Relaxed point defects in La3CuAl2O9 (P-3c1)

Each is one defect in a periodic cell, named by the atoms that it adds and removes. Nearby atoms may have rearranged, and its site needn't be the most stable one. Unless it was free, the lattice is the bulk crystal's, which may come from another functional.

One O vacancy (Al16Cu8La24O71, net moment 2.2 μB), relaxed in r2SCAN:
119
Lattice="5.4217 -9.3907 0 5.4217 9.3907 0 0 -18.7814 13.1655" pbc="T T T"
Cu 2.718 -4.69 0.013
Cu 5.427 -0.01 0.006
O 4.249 3.965 0.949
O 6.904 -5.789 1.068
O 4.249 -5.29 1.09
O 2.456 -3.12 1.144
La 5.466 -3.129 1.069
O 4.157 -1.034 1.127
O 1.529 -0.635 1.095
O 6.941 -0.619 1.107
La 2.717 1.498 1.114
La 8.148 1.517 1.082
O 6.906 3.654 1.148
La 5.383 6.262 1.055
O 5.164 -7.827 1.18
O 7.886 -3.103 1.24
O 9.537 -1.061 1.185
O 5.244 1.539 1.178
Al 5.432 -6.278 2.219
Al 2.701 -1.58 2.239
Al 5.413 3.115 2.218
Al 8.113 -1.582 2.265
O 0.138 -4.664 3.21
O 5.65 -4.681 3.243
O 6.633 -11.544 3.276
O 2.882 -9.363 3.299
La 5.394 -9.4 3.27
O 6.653 -7.226 3.319
O 3.944 -6.834 3.29
O 9.359 -6.847 3.268
La 2.694 -4.703 3.272
La 8.128 -4.686 3.267
O 3.928 -2.536 3.316
O 6.624 -2.114 3.321
O 2.908 0.003 3.285
La 5.424 0.01 3.298
O 6.645 2.204 3.347
O 9.333 -2.506 3.392
Al 5.406 -12.522 4.339
Al 8.126 -7.823 4.34
Al 5.415 -3.128 4.339
Al 2.708 -7.812 4.354
O 6.882 -13.109 5.392
O 4.175 -8.386 5.439
O 9.593 -8.373 5.433
O 6.895 -3.685 5.411
La 5.428 -15.652 5.512
O 4.256 -13.522 5.483
O 5.199 -11.002 5.492
La 8.118 -10.966 5.508
La 2.71 -10.945 5.52
O 1.509 -8.78 5.506
O 6.952 -8.803 5.485
O 2.489 -6.304 5.474
La 5.419 -6.265 5.51
O 7.901 -6.305 5.473
O 4.248 -4.12 5.458
O 5.167 -1.609 5.488
Cu 5.422 -9.389 6.59
Cu 10.821 -9.394 6.598
Cu 2.715 -4.708 6.568
Cu 8.13 -4.692 6.567
La 5.437 -12.534 7.626
La 2.68 -7.806 7.642
La 8.131 -7.817 7.592
La 5.402 -3.124 7.63
O 6.608 -14.714 7.669
O 2.939 -12.476 7.696
O 8.343 -12.495 7.694
O 1.232 -10.389 7.746
O 6.65 -10.411 7.744
O 3.892 -9.951 7.709
O 9.287 -9.984 7.683
O 5.684 -7.784 7.736
O 3.959 -5.715 7.725
O 6.603 -5.265 7.683
O 5.569 -17.206 7.791
O 3.953 -15.092 7.752
Al 5.414 -15.632 8.842
Al 8.129 -10.965 8.815
Al 2.706 -10.943 8.813
Al 5.434 -6.245 8.825
O 5.277 -14.056 9.846
O 10.619 -14.068 9.849
La 2.734 -14.012 9.787
O 4.186 -11.562 9.835
La 5.371 -9.414 9.847
O 4.193 -20.93 9.851
La 5.459 -18.792 9.89
O 7.943 -18.783 9.876
O 6.894 -16.266 9.851
O 1.534 -16.169 9.896
La 8.133 -14.08 9.854
O 1.473 -11.904 9.878
O 6.918 -11.923 9.894
O 7.913 -9.408 9.87
O 4.197 -7.219 9.888
O 4.151 -16.469 10.064
Al 2.703 -17.315 10.832
Al 5.435 -21.921 10.919
Al 8.15 -17.227 10.925
Al 5.432 -12.516 10.919
O 6.645 -22.945 12.001
O 3.969 -22.464 12.024
O 5.662 -20.388 12.029
O 9.353 -18.158 12.036
O 6.7 -17.801 12.018
O 8.289 -15.671 12.022
O 3.954 -13.141 11.969
O 5.649 -10.961 11.999
La 5.361 -25.029 12.112
La 2.71 -20.372 12.133
O 3.904 -18.059 12.083
O 1.44 -17.489 12.105
La 5.554 -15.663 12.125
O 6.617 -13.462 12.079
La 8.155 -20.351 12.15
Cu 2.715 -14.134 13.122
Cu 0.018 -18.764 13.161
